Relaxed structures: I41/a CaWO4(001) on P21/c TaON(100)

1 cell of CaWO4(001) on 1 of TaON(100), with [010] along [010]; the film is strained by −0.9% and −3.6% in the plane and +1.6% along its normal. The learned potential PET-MAD placed the film on the substrate, for up to three pairs of terminations. DFT then relaxed up to 6 Å on each side of the interface, with the rest of the substrate held and the rest of the film rigid, and the same atoms of each slab alone.

The interface (7 Ca, 16 N, 44 O, 16 Ta and 7 W atoms), relaxed in r2SCAN+rVV10:
90
Lattice="5.0313 0 0 0 5.1739 0 0 0 53.76" pbc="T T F"
O 1.169 0.209 7.409
O 1.349 2.797 7.408
Ta 2.158 1.401 8.55
Ta 0.357 3.987 8.554
N 3.767 0.172 9.141
N 3.779 2.757 9.144
N 1.295 0.059 9.896
N 1.22 2.645 9.896
Ta 4.754 1.399 10.51
Ta 2.793 3.986 10.508
O 3.395 2.288 11.636
O 4.152 4.875 11.635
O 0.858 1.373 12.289
O 1.659 3.96 12.288
Ta 2.291 2.242 13.393
Ta 0.225 4.829 13.393
N 3.742 0.995 14.124
N 3.805 3.582 14.124
N 1.29 0.886 14.683
N 1.226 3.473 14.683
Ta 4.807 2.226 15.414
Ta 2.74 4.813 15.414
O 4.168 0.496 16.539
O 3.379 3.083 16.539
O 0.864 2.208 17.157
O 1.652 4.795 17.157
Ta 0.225 0.478 18.281
Ta 2.291 3.065 18.281
N 3.742 1.818 19.012
N 3.805 4.405 19.012
N 1.29 1.709 19.571
N 1.226 4.296 19.571
Ta 2.74 0.463 20.302
Ta 4.807 3.049 20.302
O 4.171 1.319 21.42
O 3.375 3.905 21.42
O 1.642 0.439 22.046
O 0.871 3.025 22.05
Ta 0.243 1.304 23.173
Ta 2.269 3.896 23.172
N 3.798 0.057 23.838
N 3.746 2.644 23.849
N 1.308 2.548 24.5
N 1.204 5.132 24.487
Ta 2.809 1.306 25.162
Ta 4.737 3.882 25.167
O 3.366 4.772 26.235
O 4.187 2.155 26.268
O 0.664 4.223 27.107
O 1.917 1.617 27.184
Ca 3.998 0.553 28.158
W 1.412 3.011 28.17
O 2.752 3.814 29.027
O 0.187 2.297 29.249
O 0.237 4.866 30.025
O 2.661 1.294 30.053
Ca 3.923 3.117 31.014
W 1.411 0.531 31.067
O 0.565 1.787 32.026
O 2.235 4.426 32.009
O 3.065 1.753 32.873
O 4.766 4.468 32.87
W 3.916 0.522 33.853
Ca 1.4 3.109 33.88
O 0.098 1.358 34.856
O 2.714 4.848 34.865
O 2.716 2.261 35.742
O 0.096 3.943 35.748
Ca 1.401 0.521 36.726
W 3.915 3.109 36.755
O 4.765 1.878 37.736
O 3.065 4.342 37.733
O 2.25 1.881 38.59
O 0.549 4.34 38.593
Ca 3.916 0.522 39.6
W 1.4 3.109 39.573
O 0.199 2.261 40.584
O 2.614 3.945 40.576
O 2.642 1.337 41.503
O 0.168 4.87 41.5
W 1.401 0.521 42.487
Ca 3.917 3.107 42.483
O 0.549 1.766 43.445
O 2.251 4.449 43.443
O 3.03 1.805 44.38
O 4.802 4.41 44.384
W 3.914 0.52 45.295
Ca 1.4 3.106 45.296
O 0.033 1.405 46.294
O 2.756 4.813 46.291

The strained slab of I41/a CaWO4(001) alone (7 Ca, 28 O and 7 W atoms), relaxed in r2SCAN+rVV10:
42
Lattice="5.0313 0 0 0 5.1739 0 0 0 33.6" pbc="T T F"
O 2.26 1.934 7.257
O 0.541 4.273 7.257
Ca 3.916 0.515 8.268
W 1.4 3.103 8.258
O 0.127 2.217 9.182
O 2.674 3.987 9.184
O 2.615 1.361 10.116
O 0.187 4.841 10.116
W 1.401 0.514 11.114
Ca 3.916 3.101 11.063
O 0.563 1.771 12.071
O 2.239 4.434 12.074
O 3.066 1.744 12.948
O 4.767 4.459 12.945
W 3.917 0.513 13.928
Ca 1.401 3.1 13.955
O 0.1 1.349 14.931
O 2.716 4.839 14.94
O 2.718 2.252 15.817
O 0.098 3.934 15.823
Ca 1.402 0.512 16.801
W 3.917 3.1 16.83
O 4.767 1.869 17.811
O 3.067 4.333 17.808
O 2.251 1.872 18.665
O 0.55 4.331 18.668
W 1.401 3.1 19.648
Ca 3.917 0.513 19.675
O 0.2 2.252 20.659
O 2.615 3.936 20.651
O 2.643 1.328 21.578
O 0.169 4.861 21.575
W 1.402 0.512 22.561
Ca 3.918 3.098 22.558
O 0.55 1.757 23.52
O 2.252 4.44 23.518
O 3.031 1.796 24.455
O 4.803 4.401 24.459
W 3.915 0.511 25.37
Ca 1.401 3.097 25.371
O 0.035 1.396 26.369
O 2.757 4.804 26.366
